Relaxed structures: Pm-3m YPt3(111) on I41md NbP(101)

4 cells of YPt3(111) on 6 of NbP(101), with [1-21] along [010]; the film is strained by +2.7% and −0.1% in the plane and −0.9% along its normal. The learned potential PET-MAD placed the film on the substrate, for up to three pairs of terminations. DFT then relaxed up to 6 Å on each side of the interface, with the rest of the substrate held and the rest of the film rigid, and the same atoms of each slab alone.

The interface (48 Nb, 48 P, 60 Pt and 20 Y atoms), relaxed in r2SCAN+rVV10:
176
Lattice="-10.0029 0 0 0 -11.8763 0 0 0 38.4" pbc="T T F"
P -8.348 -10.108 7.503
P -5.013 -10.108 7.503
P -1.679 -10.108 7.503
P -6.68 -4.17 7.503
P -3.346 -4.17 7.503
P -0.012 -4.17 7.503
Nb -10 -6.245 8.708
Nb -6.665 -6.245 8.708
Nb -3.331 -6.245 8.708
Nb -8.333 -0.307 8.708
Nb -4.998 -0.307 8.708
Nb -1.664 -0.307 8.708
Nb -6.669 -9.576 9.353
Nb -3.334 -9.576 9.353
Nb 0 -9.576 9.353
Nb -8.336 -3.638 9.353
Nb -5.002 -3.638 9.353
Nb -1.667 -3.638 9.353
P -8.334 -7.706 9.856
P -5 -7.706 9.856
P -1.666 -7.706 9.856
P -10.002 -1.768 9.856
P -6.667 -1.768 9.856
P -3.333 -1.768 9.856
P -8.337 -10.895 10.74
P -5.003 -10.895 10.74
P -1.668 -10.895 10.74
P -6.67 -4.957 10.74
P -3.336 -4.957 10.74
P -0.001 -4.957 10.74
Nb -10.002 -7.276 11.77
Nb -6.667 -7.276 11.77
Nb -3.333 -7.276 11.77
Nb -8.335 -1.338 11.77
Nb -5 -1.338 11.77
Nb -1.666 -1.338 11.77
Nb -10.001 -10.465 12.582
Nb -6.667 -10.465 12.582
Nb -3.333 -10.465 12.582
Nb -8.334 -4.527 12.582
Nb -5 -4.527 12.582
Nb -1.665 -4.527 12.582
P -8.336 -8.643 13.106
P -5.002 -8.643 13.106
P -1.667 -8.643 13.106
P -6.669 -2.705 13.106
P -3.334 -2.705 13.106
P 0 -2.705 13.106
P -8.336 -11.846 13.906
P -5.002 -11.846 13.906
P -1.667 -11.846 13.906
P -6.669 -5.908 13.906
P -3.334 -5.908 13.906
P 0 -5.908 13.906
Nb -9.999 -8.2 14.958
Nb -6.664 -8.212 14.964
Nb -3.343 -8.197 14.969
Nb -8.334 -2.259 14.991
Nb -4.995 -2.26 14.991
Nb -1.664 -2.281 14.982
Nb -9.998 -11.42 15.775
Nb -6.669 -11.41 15.788
Nb -3.341 -11.424 15.781
Nb -8.329 -5.465 15.773
Nb -4.986 -5.469 15.776
Nb -1.666 -5.453 15.779
P -1.676 -9.571 16.219
P -8.328 -9.576 16.294
P -5.006 -9.578 16.311
P -9.999 -3.63 16.343
P -6.657 -3.642 16.299
P -3.325 -3.63 16.348
P -6.649 -6.872 17.093
P -3.285 -6.838 17.132
P -0.023 -6.837 17.089
P -1.66 -0.953 17.112
P -5.01 -0.898 17.145
P -8.337 -0.895 17.155
Nb -3.351 -9.136 18.129
Nb -0.009 -9.139 18.066
Nb -6.678 -9.144 18.181
Nb -8.301 -3.202 18.157
Nb -4.999 -3.196 18.174
Nb -1.657 -3.184 18.254
P -1.679 -10.711 18.849
Nb -8.365 -6.504 18.853
Nb -4.952 -6.536 18.9
Nb -6.658 -0.189 18.871
Nb -1.606 -6.434 19.015
Nb -9.981 -0.561 19.014
Nb -3.371 -0.568 18.979
P -6.643 -4.723 19.273
P -9.886 -4.617 19.404
P -3.426 -4.62 19.456
P -8.472 -10.383 19.574
P -4.873 -10.404 19.684
Pt -9.248 -8.411 20.709
Pt -9.263 -2.76 20.904
Pt -4.125 -8.565 21.003
Pt -4.064 -2.856 21.059
Pt -1.685 -1.339 21.154
Pt -6.66 -10.414 21.324
Pt -1.74 -7.266 21.428
Pt -4.124 -5.834 21.448
Pt -9.114 -5.696 21.45
Pt -4.179 -0.062 21.445
Pt -9.062 -11.802 21.454
Y -1.61 -10.204 21.48
Y -6.674 -7.39 21.509
Pt -6.741 -4.404 21.501
Y -6.662 -1.623 21.506
Y -1.626 -4.254 21.625
Pt -7.428 -11.806 23.743
Pt -2.453 -11.789 23.699
Pt -9.938 -10.334 23.744
Y -4.937 -10.261 23.733
Pt -7.464 -8.871 23.724
Y -9.944 -7.39 23.706
Pt -4.931 -7.329 23.722
Y -9.961 -1.432 23.728
Pt -2.46 -8.826 23.768
Pt -7.464 -5.888 23.77
Pt -2.44 -5.843 23.794
Pt -9.94 -4.37 23.812
Y -4.937 -4.341 23.763
Pt -7.466 -2.91 23.795
Pt -2.49 -2.814 23.774
Pt -4.95 -1.397 23.752
Pt -5.761 -11.798 26.087
Pt -0.759 -11.798 26.087
Y -8.262 -10.313 26.087
Pt -3.26 -10.313 26.087
Pt -5.761 -8.829 26.087
Pt -0.759 -8.829 26.087
Pt -8.262 -7.344 26.087
Y -3.26 -7.344 26.087
Pt -5.761 -5.86 26.087
Pt -0.759 -5.86 26.087
Y -8.262 -4.375 26.087
Pt -3.26 -4.375 26.087
Pt -5.761 -2.891 26.087
Pt -0.759 -2.891 26.087
Pt -8.262 -1.406 26.087
Y -3.26 -1.406 26.087
Pt -9.095 -11.825 28.409
Pt -4.092 -11.768 28.41
Pt -6.565 -10.312 28.412
Y -1.576 -10.312 28.409
Pt -4.093 -8.856 28.409
Pt -9.093 -8.799 28.41
Y -6.578 -7.343 28.409
Pt -1.563 -7.343 28.412
Pt -9.095 -5.887 28.409
Pt -4.092 -5.83 28.41
Pt -6.565 -4.374 28.412
Y -1.576 -4.374 28.409
Pt -9.093 -2.861 28.41
Pt -4.093 -2.918 28.409
Y -6.578 -1.405 28.409
Pt -1.563 -1.405 28.412
Pt -7.388 -11.812 30.695
Pt -2.385 -11.777 30.694
Pt -9.902 -10.312 30.689
Pt -7.386 -8.808 30.694
Pt -2.386 -8.842 30.695
Pt -4.901 -7.343 30.689
Pt -7.388 -5.873 30.695
Pt -2.385 -5.839 30.694
Pt -9.902 -4.373 30.689
Pt -7.386 -2.87 30.694
Pt -2.386 -2.904 30.695
Pt -4.901 -1.404 30.689
Y -4.901 -10.31 30.889
Y -9.902 -7.341 30.889
Y -4.901 -4.372 30.889
Y -9.902 -1.403 30.889

The strained slab of Pm-3m YPt3(111) alone (60 Pt and 20 Y atoms), relaxed in r2SCAN+rVV10:
80
Lattice="-10.0029 0 0 0 -11.8763 0 0 0 23.04" pbc="T T F"
Y -1.593 -10.278 6.754
Y -6.595 -7.309 6.754
Y -1.593 -4.34 6.754
Y -6.595 -1.371 6.754
Pt -9.102 -11.771 6.938
Pt -4.1 -11.755 6.938
Pt -6.592 -10.278 6.945
Pt -9.102 -8.786 6.938
Pt -4.101 -8.802 6.938
Pt -1.59 -7.309 6.945
Pt -9.102 -5.833 6.938
Pt -4.1 -5.817 6.938
Pt -6.592 -4.34 6.945
Pt -4.101 -2.864 6.938
Pt -9.102 -2.848 6.938
Pt -1.59 -1.371 6.945
Pt -7.4 -11.788 9.198
Pt -2.398 -11.739 9.198
Pt -9.925 -10.279 9.195
Y -4.913 -10.279 9.197
Pt -7.399 -8.77 9.198
Pt -2.398 -8.819 9.198
Y -9.914 -7.31 9.197
Pt -4.924 -7.31 9.195
Pt -7.4 -5.85 9.198
Pt -2.398 -5.801 9.198
Pt -9.925 -4.341 9.195
Y -4.913 -4.341 9.197
Pt -2.398 -2.881 9.198
Pt -7.399 -2.832 9.198
Y -9.914 -1.372 9.197
Pt -4.924 -1.372 9.195
Pt -5.718 -11.764 11.521
Pt -0.716 -11.764 11.521
Y -8.219 -10.28 11.521
Pt -3.217 -10.28 11.521
Pt -5.718 -8.795 11.521
Pt -0.716 -8.795 11.521
Pt -8.219 -7.311 11.521
Y -3.217 -7.311 11.521
Pt -5.718 -5.826 11.521
Pt -0.716 -5.826 11.521
Y -8.219 -4.341 11.521
Pt -3.217 -4.341 11.521
Pt -5.718 -2.857 11.521
Pt -0.716 -2.857 11.521
Pt -8.219 -1.372 11.521
Y -3.217 -1.372 11.521
Pt -9.052 -11.791 13.843
Pt -4.049 -11.734 13.844
Pt -6.522 -10.279 13.846
Y -1.533 -10.279 13.843
Pt -9.05 -8.765 13.844
Pt -4.05 -8.822 13.843
Y -6.535 -7.31 13.843
Pt -1.52 -7.31 13.846
Pt -9.052 -5.853 13.843
Pt -4.049 -5.796 13.844
Pt -6.522 -4.34 13.846
Y -1.533 -4.34 13.843
Pt -4.05 -2.884 13.843
Pt -9.05 -2.827 13.844
Y -6.535 -1.371 13.843
Pt -1.52 -1.371 13.846
Pt -7.345 -11.778 16.129
Pt -2.342 -11.744 16.128
Pt -9.859 -10.278 16.124
Pt -7.343 -8.775 16.128
Pt -2.343 -8.809 16.129
Pt -4.857 -7.309 16.124
Pt -7.345 -5.84 16.129
Pt -2.342 -5.806 16.128
Pt -9.859 -4.34 16.124
Pt -2.343 -2.871 16.129
Pt -7.343 -2.836 16.128
Pt -4.857 -1.371 16.124
Y -4.858 -10.277 16.323
Y -9.859 -7.307 16.323
Y -4.858 -4.338 16.323
Y -9.859 -1.369 16.323

The interface (48 Nb, 48 P, 60 Pt and 20 Y atoms), relaxed in r2SCAN+rVV10:
176
Lattice="-10.0029 0 0 0 -11.8763 0 0 0 35.84" pbc="T T F"
Nb -6.669 -6.092 6.552
Nb -3.335 -6.092 6.552
Nb 0 -6.092 6.552
Nb -8.336 -0.154 6.552
Nb -5.002 -0.154 6.552
Nb -1.667 -0.154 6.552
Nb -10 -9.603 7.241
Nb -6.666 -9.603 7.241
Nb -3.331 -9.603 7.241
Nb -8.333 -3.665 7.241
Nb -4.998 -3.665 7.241
Nb -1.664 -3.665 7.241
P -8.335 -7.694 7.507
P -5 -7.694 7.507
P -1.666 -7.694 7.507
P -10.002 -1.756 7.507
P -6.667 -1.756 7.507
P -3.333 -1.756 7.507
P -8.335 -10.839 8.599
P -5.001 -10.839 8.599
P -1.666 -10.839 8.599
P -6.668 -4.901 8.599
P -3.333 -4.901 8.599
P 0.001 -4.901 8.599
Nb -10.002 -7.252 9.501
Nb -6.667 -7.252 9.501
Nb -3.333 -7.252 9.501
Nb -8.335 -1.314 9.501
Nb -5 -1.314 9.501
Nb -1.666 -1.314 9.501
Nb -10.001 -10.429 10.399
Nb -6.667 -10.429 10.399
Nb -3.333 -10.429 10.399
Nb -8.334 -4.49 10.399
Nb -5 -4.49 10.399
Nb -1.665 -4.49 10.399
P -8.336 -8.581 10.876
P -5.002 -8.581 10.876
P -1.668 -8.581 10.876
P -6.669 -2.643 10.876
P -3.335 -2.643 10.876
P 0 -2.643 10.876
P -8.336 -11.846 11.687
P -5.002 -11.846 11.687
P -1.667 -11.846 11.687
P -6.669 -5.908 11.687
P -3.334 -5.908 11.687
P 0 -5.908 11.687
Nb -6.669 -8.206 12.751
Nb -3.334 -8.206 12.751
Nb 0 -8.206 12.751
Nb -8.336 -2.268 12.751
Nb -5.002 -2.268 12.751
Nb -1.667 -2.268 12.751
Nb -8.341 -5.476 13.548
Nb -1.681 -5.482 13.548
Nb -9.998 -11.414 13.557
Nb -6.661 -11.408 13.566
Nb -3.328 -11.411 13.564
Nb -5.014 -5.474 13.553
P -0.019 -3.659 14.044
P -8.311 -9.581 14.09
P -5.001 -9.58 14.09
P -1.658 -9.589 14.065
P -6.668 -3.636 14.059
P -3.357 -3.643 14.082
P -6.687 -6.848 14.885
P -3.368 -6.839 14.864
P -0.005 -6.847 14.866
P -8.332 -0.894 14.886
P -4.984 -0.88 14.917
P -1.666 -0.903 14.917
Nb -9.981 -9.129 15.917
Nb -3.309 -9.143 15.931
Nb -8.385 -3.237 15.889
Nb -1.68 -3.237 15.931
Nb -6.638 -9.138 16.03
Nb -5.037 -3.185 15.976
Nb -8.39 -6.353 16.734
Nb -5.047 -6.327 16.732
Nb -1.669 -6.343 16.679
Nb -6.676 -0.368 16.749
Nb -9.993 -0.393 16.767
Nb -3.297 -0.408 16.831
P -6.727 -4.552 17.207
P -4.894 -10.473 17.427
P -8.365 -10.44 17.384
P -3.379 -4.537 17.37
P -1.621 -10.367 17.464
P -0.006 -4.571 17.517
P -8.345 -1.888 17.834
P -3.352 -7.722 17.862
P -6.827 -7.682 17.996
P -1.611 -2.027 17.958
P -5.002 -1.734 18.015
P -0.169 -7.997 18.053
Pt -8.666 -10.883 19.692
Pt -3.753 -10.785 19.666
Pt -1.297 -9.323 19.725
Pt -8.597 -7.577 19.728
Pt -8.825 -4.781 19.661
Pt -3.63 -4.679 19.718
Pt -6.074 -6.39 19.811
Y -6.238 -3.484 19.772
Pt -3.622 -1.894 19.846
Pt -6.225 -0.526 19.797
Y -6.229 -9.49 19.863
Y -1.282 -6.263 19.899
Pt -1.224 -3.271 19.9
Y -1.19 -0.278 19.942
Pt -3.687 -8.012 20.016
Pt -8.651 -1.796 20.009
Pt -2.053 -10.732 22.148
Y -9.492 -9.302 22.106
Pt -7.024 -7.828 22.125
Pt -9.517 -6.354 22.14
Pt -7.025 -4.882 22.092
Pt -4.525 -3.372 22.134
Pt -7.042 -10.842 22.157
Pt -4.576 -9.308 22.208
Pt -1.969 -7.828 22.182
Y -4.503 -6.307 22.19
Pt -2.011 -4.827 22.179
Y -9.508 -3.405 22.205
Pt -6.988 -1.933 22.203
Pt -2.018 -1.841 22.195
Pt -9.532 -0.383 22.203
Y -4.517 -0.385 22.152
Pt -5.329 -10.794 24.495
Pt -0.327 -10.794 24.495
Pt -7.829 -9.31 24.495
Y -2.828 -9.31 24.495
Pt -5.329 -7.825 24.495
Pt -0.327 -7.825 24.495
Y -7.829 -6.341 24.495
Pt -2.828 -6.341 24.495
Pt -5.329 -4.856 24.495
Pt -0.327 -4.856 24.495
Pt -7.829 -3.372 24.495
Y -2.828 -3.372 24.495
Pt -5.329 -1.887 24.495
Pt -0.327 -1.887 24.495
Y -7.829 -0.403 24.495
Pt -2.828 -0.403 24.495
Pt -8.661 -10.764 26.818
Pt -3.661 -10.821 26.818
Y -6.145 -9.309 26.818
Pt -1.131 -9.309 26.82
Pt -8.662 -7.852 26.818
Pt -3.66 -7.795 26.818
Pt -6.132 -6.34 26.82
Y -1.144 -6.34 26.818
Pt -3.661 -4.883 26.818
Pt -8.661 -4.826 26.818
Y -6.145 -3.371 26.818
Pt -1.131 -3.371 26.82
Pt -8.662 -1.914 26.818
Pt -3.66 -1.857 26.818
Pt -6.132 -0.402 26.82
Y -1.144 -0.401 26.818
Pt -6.954 -10.774 29.102
Pt -1.954 -10.808 29.104
Pt -4.468 -9.308 29.098
Pt -6.955 -7.839 29.104
Pt -1.953 -7.805 29.102
Pt -9.47 -6.339 29.098
Pt -1.954 -4.87 29.104
Pt -6.954 -4.835 29.102
Pt -4.468 -3.37 29.098
Pt -6.955 -1.901 29.104
Pt -1.953 -1.867 29.102
Pt -9.47 -0.401 29.098
Y -9.47 -9.307 29.297
Y -4.468 -6.337 29.297
Y -9.47 -3.368 29.297
Y -4.468 -0.399 29.297
